Relaxed structures from a DFT study of BCl3 adsorbed on amorphous Al2O3 with 7.2 OH per nm²

They can include metastable forms and reference structures, such as a clean host or a free molecule. Learned potentials proposed many of the starting structures, and made any amorphous part.

A slab (Al36BCl3H14O61), relaxed in r2SCAN+rVV10 with the first 52 atoms held:
115
Lattice="10.3634 0 0 -0.0736 10.699 0 0 0 33" pbc="T T F"
H 0.559 4.656 5
H 9.607 0.713 5.199
H 5.632 10.403 5.731
O 0.467 5.129 5.829
O 9.748 10.666 5.761
H 9.216 6.821 6.071
O 5.081 10.394 6.52
H 5.85 3.325 6.611
H 1.074 0.032 6.696
O 8.667 6.339 6.703
O 9.895 2.857 6.856
O 7.309 9.059 6.923
O 7.394 1.112 7.008
O 5.21 2.731 7.013
O 2.407 3.369 7.13
Al 9.449 4.684 7.081
Al 1.776 5.05 7.104
O 2.843 6.349 7.106
Al 8.641 10.293 7.097
O 1.708 0.529 7.281
Al 1.059 2.227 7.485
Al 5.694 1.061 7.626
O 7.882 4.029 7.639
O 9.609 8.793 7.656
Al 5.698 9.097 7.78
Al 8.473 2.212 7.85
Al 8.071 7.673 7.858
O 3.776 9.044 8.201
Al 3.864 3.176 8.336
O 0.419 4.942 8.326
O 9.387 0.712 8.424
Al 3.141 7.388 8.432
O 4.031 1.361 8.509
O 6.329 7.542 8.528
Al 2.936 10.63 8.5
O 5.972 10.427 8.972
Al 6.879 4.149 9.114
O 0.801 2.328 9.245
O 5.134 4.168 9.174
Al 10.305 8.272 9.16
O 1.593 7.613 9.329
O 9.011 7.104 9.36
O 7.605 2.534 9.503
O 2.728 4.054 9.619
Al 0.226 0.58 9.739
O 4.096 6.629 9.674
Al 0.954 4.024 9.782
O 1.936 10.629 9.955
O 7.274 5.504 10.122
Al 5.875 6.843 10.183
O 9.971 9.604 10.252
Al 4.009 4.947 10.604
Al 5.877 10.12 10.639
Al 8.893 5.937 10.704
O 10.07 4.567 10.958
Al 8.013 1.804 11.094
Al 1.99 7.283 11.081
O 9.734 1.308 11.204
O 6.363 8.448 11.188
O 4.38 10.55 11.491
O 6.88 0.541 11.58
O 2.466 5.65 11.558
O 5.236 5.968 11.616
O 0.282 7.44 11.682
Al 2.548 10.401 11.689
O 4.479 3.603 11.818
Al 10.099 9.146 11.903
O 2.753 8.53 12.066
O 7.608 3.079 12.222
O 2.285 1.465 12.259
O 8.628 5.938 12.514
O 0.895 10.24 12.526
Al 0.395 1.225 12.725
Al 3.497 2.539 12.807
Al 5.999 3.344 12.809
Al 9.713 4.387 12.826
Al 7.066 8.518 12.863
Al 5.342 0.229 13.039
O 8.815 8.625 12.955
O 0.141 2.888 13.346
Al 2.258 5.406 13.288
Al 5.136 6.154 13.319
O 5.057 1.91 13.496
Al 9.96 7.074 13.48
O 0.563 5.539 13.573
O 2.602 3.735 13.813
O 6.492 7.155 13.791
O 6.595 9.98 13.792
O 9.366 0.823 13.905
O 6.037 4.73 13.926
O 3.494 6.551 13.864
Al 2.861 8.351 13.945
O 3.847 10.032 13.883
H 1.698 3.343 13.971
Al 7.64 5.662 14.099
O 0.993 8.076 14.198
O 8.635 4.19 14.373
Al 9.112 2.496 14.595
Al 8.012 10.617 14.688
H 3.817 10.16 14.849
O 8.852 6.772 14.946
H 0.808 8.503 15.045
O 7.616 1.587 15.308
H 8.575 7.619 15.366
Cl 1.81 1.028 15.527
O 3.137 8.58 15.671
O 8.435 9.371 15.81
H 6.999 1.866 15.986
O 10.104 2.716 16.15
H 3.013 7.879 16.309
H 10.215 3.647 16.385
H 8.956 9.643 16.574
B 0.761 1.88 16.842
Cl 10.266 0.593 17.853
Cl 1.79 3.002 17.86

A slab (Al36BCl3H14O61), relaxed in r2SCAN+rVV10 with the first 52 atoms held:
115
Lattice="10.3634 0 0 -0.0736 10.699 0 0 0 33" pbc="T T F"
H 0.559 4.656 5
H 9.607 0.713 5.199
H 5.632 10.403 5.731
O 0.467 5.129 5.829
O 9.748 10.666 5.761
H 9.216 6.821 6.071
O 5.081 10.394 6.52
H 5.85 3.325 6.611
H 1.074 0.032 6.696
O 8.667 6.339 6.703
O 9.895 2.857 6.856
O 7.309 9.059 6.923
O 7.394 1.112 7.008
O 5.21 2.731 7.013
O 2.407 3.369 7.13
Al 9.449 4.684 7.081
Al 1.776 5.05 7.104
O 2.843 6.349 7.106
Al 8.641 10.293 7.097
O 1.708 0.529 7.281
Al 1.059 2.227 7.485
Al 5.694 1.061 7.626
O 7.882 4.029 7.639
O 9.609 8.793 7.656
Al 5.698 9.097 7.78
Al 8.473 2.212 7.85
Al 8.071 7.673 7.858
O 3.776 9.044 8.201
Al 3.864 3.176 8.336
O 0.419 4.942 8.326
O 9.387 0.712 8.424
Al 3.141 7.388 8.432
O 4.031 1.361 8.509
O 6.329 7.542 8.528
Al 2.936 10.63 8.5
O 5.972 10.427 8.972
Al 6.879 4.149 9.114
O 0.801 2.328 9.245
O 5.134 4.168 9.174
Al 10.305 8.272 9.16
O 1.593 7.613 9.329
O 9.011 7.104 9.36
O 7.605 2.534 9.503
O 2.728 4.054 9.619
Al 0.226 0.58 9.739
O 4.096 6.629 9.674
Al 0.954 4.024 9.782
O 1.936 10.629 9.955
O 7.274 5.504 10.122
Al 5.875 6.843 10.183
O 9.971 9.604 10.252
Al 4.009 4.947 10.604
Al 5.876 10.12 10.636
Al 8.891 5.938 10.7
O 10.084 4.591 10.955
Al 8.011 1.806 11.097
Al 2.001 7.286 11.088
O 9.727 1.297 11.195
O 6.365 8.451 11.188
O 4.385 10.567 11.486
O 6.88 0.535 11.587
O 2.48 5.648 11.585
O 5.237 5.968 11.618
O 0.301 7.46 11.696
Al 2.557 10.421 11.683
O 4.473 3.591 11.799
Al 10.114 9.168 11.908
O 2.764 8.548 12.06
O 7.588 3.072 12.223
O 2.29 1.498 12.258
O 8.648 5.96 12.511
O 0.913 10.264 12.522
Al 0.409 1.254 12.711
Al 3.503 2.553 12.829
Al 5.988 3.362 12.801
Al 9.755 4.423 12.83
Al 7.079 8.533 12.86
Al 5.367 0.248 13.025
O 8.828 8.648 12.964
O 0.097 2.899 13.282
Al 2.283 5.428 13.322
Al 5.139 6.173 13.321
O 5.066 1.92 13.506
Al 9.977 7.097 13.481
O 0.589 5.562 13.595
O 6.505 7.169 13.785
O 6.607 9.989 13.8
O 9.395 0.817 13.907
O 2.859 3.84 13.918
O 6.042 4.747 13.923
O 3.508 6.609 13.874
Al 2.869 8.386 13.941
O 3.869 10.049 13.879
Al 7.648 5.677 14.086
O 1.002 8.105 14.197
O 8.643 4.219 14.367
Al 9.122 2.514 14.528
Al 8.026 10.638 14.683
H 2.556 3.618 14.825
H 3.856 10.166 14.847
O 8.861 6.791 14.945
H 0.84 8.491 15.068
O 7.629 1.616 15.272
H 8.578 7.631 15.366
Cl 1.782 1.064 15.516
O 3.103 8.637 15.678
H 6.926 1.939 15.837
O 8.436 9.429 15.852
O 10.101 2.785 16.103
H 10.003 3.721 16.327
H 3.031 7.922 16.307
H 8.915 9.669 16.648
B 0.967 2.241 16.714
Cl 2.121 3.72 16.965
Cl 0.599 1.4 18.287

A slab (Al36BCl3H14O61), relaxed in r2SCAN+rVV10 with the first 52 atoms held:
115
Lattice="10.3634 0 0 -0.0736 10.699 0 0 0 33" pbc="T T F"
H 0.559 4.656 5
H 9.607 0.713 5.199
H 5.632 10.403 5.731
O 0.467 5.129 5.829
O 9.748 10.666 5.761
H 9.216 6.821 6.071
O 5.081 10.394 6.52
H 5.85 3.325 6.611
H 1.074 0.032 6.696
O 8.667 6.339 6.703
O 9.895 2.857 6.856
O 7.309 9.059 6.923
O 7.394 1.112 7.008
O 5.21 2.731 7.013
O 2.407 3.369 7.13
Al 9.449 4.684 7.081
Al 1.776 5.05 7.104
O 2.843 6.349 7.106
Al 8.641 10.293 7.097
O 1.708 0.529 7.281
Al 1.059 2.227 7.485
Al 5.694 1.061 7.626
O 7.882 4.029 7.639
O 9.609 8.793 7.656
Al 5.698 9.097 7.78
Al 8.473 2.212 7.85
Al 8.071 7.673 7.858
O 3.776 9.044 8.201
Al 3.864 3.176 8.336
O 0.419 4.942 8.326
O 9.387 0.712 8.424
Al 3.141 7.388 8.432
O 4.031 1.361 8.509
O 6.329 7.542 8.528
Al 2.936 10.63 8.5
O 5.972 10.427 8.972
Al 6.879 4.149 9.114
O 0.801 2.328 9.245
O 5.134 4.168 9.174
Al 10.305 8.272 9.16
O 1.593 7.613 9.329
O 9.011 7.104 9.36
O 7.605 2.534 9.503
O 2.728 4.054 9.619
Al 0.226 0.58 9.739
O 4.096 6.629 9.674
Al 0.954 4.024 9.782
O 1.936 10.629 9.955
O 7.274 5.504 10.122
Al 5.875 6.843 10.183
O 9.971 9.604 10.252
Al 4.009 4.947 10.604
Al 5.886 10.114 10.64
Al 8.891 5.933 10.706
O 10.066 4.555 10.96
Al 8.01 1.817 11.093
Al 1.99 7.266 11.076
O 9.742 1.326 11.215
O 6.379 8.447 11.195
O 4.387 10.528 11.503
O 6.882 0.547 11.577
O 2.488 5.656 11.576
O 5.232 5.976 11.62
O 0.281 7.428 11.668
Al 2.549 10.414 11.68
O 4.509 3.571 11.776
Al 10.101 9.125 11.893
O 2.742 8.542 12.042
O 7.611 3.118 12.176
O 2.311 1.428 12.33
O 8.627 5.933 12.515
O 0.877 10.231 12.537
Al 0.385 1.211 12.729
Al 3.494 2.587 12.845
Al 6.005 3.331 12.792
Al 9.701 4.38 12.825
Al 7.079 8.51 12.879
Al 5.366 0.231 13.029
O 8.832 8.616 12.962
O 0.323 2.928 13.333
Al 2.282 5.354 13.316
Al 5.142 6.143 13.322
O 5.065 1.897 13.494
Al 9.975 7.062 13.484
O 0.57 5.541 13.551
H 1.253 3.249 13.668
O 2.65 3.752 13.815
O 6.495 7.149 13.805
O 6.626 9.991 13.787
O 9.373 0.947 13.929
O 6.049 4.72 13.919
O 3.499 6.595 13.885
Al 2.856 8.344 13.877
O 3.892 9.912 13.936
Al 7.652 5.634 14.098
O 1.024 8.082 14.204
O 8.659 4.14 14.331
Al 8.033 10.662 14.687
Al 9.127 2.519 14.899
O 8.862 6.748 14.941
H 0.762 8.691 14.918
H 4.01 10.178 14.874
O 7.576 1.56 15.385
H 8.587 7.591 15.365
O 3.122 8.32 15.801
O 8.51 9.397 15.767
H 7.003 1.725 16.136
H 3.204 7.443 16.192
O 10.051 2.482 16.328
Cl 1.427 10.386 16.297
H 9.089 9.605 16.506
H 0.319 3.145 16.595
B 2.879 9.338 16.85
Cl 4.392 10.467 16.923
Cl 2.586 8.503 18.435

A slab (Al36BCl3H14O61), relaxed in r2SCAN+rVV10 with the first 52 atoms held:
115
Lattice="10.3634 0 0 -0.0736 10.699 0 0 0 33" pbc="T T F"
H 0.559 4.656 5
H 9.607 0.713 5.199
H 5.632 10.403 5.731
O 0.467 5.129 5.829
O 9.748 10.666 5.761
H 9.216 6.821 6.071
O 5.081 10.394 6.52
H 5.85 3.325 6.611
H 1.074 0.032 6.696
O 8.667 6.339 6.703
O 9.895 2.857 6.856
O 7.309 9.059 6.923
O 7.394 1.112 7.008
O 5.21 2.731 7.013
O 2.407 3.369 7.13
Al 9.449 4.684 7.081
Al 1.776 5.05 7.104
O 2.843 6.349 7.106
Al 8.641 10.293 7.097
O 1.708 0.529 7.281
Al 1.059 2.227 7.485
Al 5.694 1.061 7.626
O 7.882 4.029 7.639
O 9.609 8.793 7.656
Al 5.698 9.097 7.78
Al 8.473 2.212 7.85
Al 8.071 7.673 7.858
O 3.776 9.044 8.201
Al 3.864 3.176 8.336
O 0.419 4.942 8.326
O 9.387 0.712 8.424
Al 3.141 7.388 8.432
O 4.031 1.361 8.509
O 6.329 7.542 8.528
Al 2.936 10.63 8.5
O 5.972 10.427 8.972
Al 6.879 4.149 9.114
O 0.801 2.328 9.245
O 5.134 4.168 9.174
Al 10.305 8.272 9.16
O 1.593 7.613 9.329
O 9.011 7.104 9.36
O 7.605 2.534 9.503
O 2.728 4.054 9.619
Al 0.226 0.58 9.739
O 4.096 6.629 9.674
Al 0.954 4.024 9.782
O 1.936 10.629 9.955
O 7.274 5.504 10.122
Al 5.875 6.843 10.183
O 9.971 9.604 10.252
Al 4.009 4.947 10.604
Al 5.888 10.111 10.632
Al 8.883 5.947 10.699
O 10.062 4.596 10.914
Al 8.001 1.833 11.092
Al 1.998 7.269 11.092
O 9.701 1.275 11.211
O 6.394 8.451 11.195
O 4.386 10.536 11.477
O 6.847 0.582 11.567
O 2.494 5.639 11.586
O 5.245 5.965 11.624
O 0.29 7.442 11.675
Al 2.555 10.411 11.697
O 4.471 3.589 11.833
Al 10.12 9.143 11.9
O 7.605 3.158 12.146
O 2.73 8.55 12.07
O 2.354 1.433 12.361
O 8.642 5.947 12.514
O 0.866 10.277 12.548
Al 0.384 1.264 12.701
Al 6.021 3.388 12.769
Al 9.729 4.394 12.757
Al 3.52 2.566 12.902
Al 7.108 8.513 12.876
Al 5.393 0.232 12.988
O 8.856 8.65 12.986
O 0.247 2.946 13.135
Al 2.297 5.366 13.33
Al 5.175 6.164 13.335
O 5.145 1.914 13.537
O 0.596 5.542 13.54
Al 9.999 7.063 13.478
O 6.685 10.022 13.74
O 6.533 7.161 13.812
O 6.096 4.737 13.921
O 3.525 6.58 13.873
Al 2.879 8.351 13.946
O 3.96 9.99 13.889
O 2.796 3.783 13.986
Al 7.707 5.62 14.126
O 9.419 1.045 14.151
O 1.015 8.08 14.194
O 8.764 4.158 14.363
H 2.077 3.417 14.68
Al 8.067 10.658 14.707
Al 9.775 2.748 14.786
H 3.997 10.039 14.864
O 8.899 6.761 14.95
H 6.269 1.601 15.067
H 0.825 8.462 15.061
H 8.617 7.61 15.356
O 1.031 2.912 15.533
O 7.013 1.208 15.568
O 3.087 8.656 15.683
O 8.566 9.413 15.802
H 3.038 7.957 16.332
H 1.21 2.832 16.47
H 8.337 9.526 16.729
B 7.098 1.767 16.922
Cl 8.929 2.439 17.041
Cl 5.927 3.141 17.099
Cl 6.932 0.464 18.187
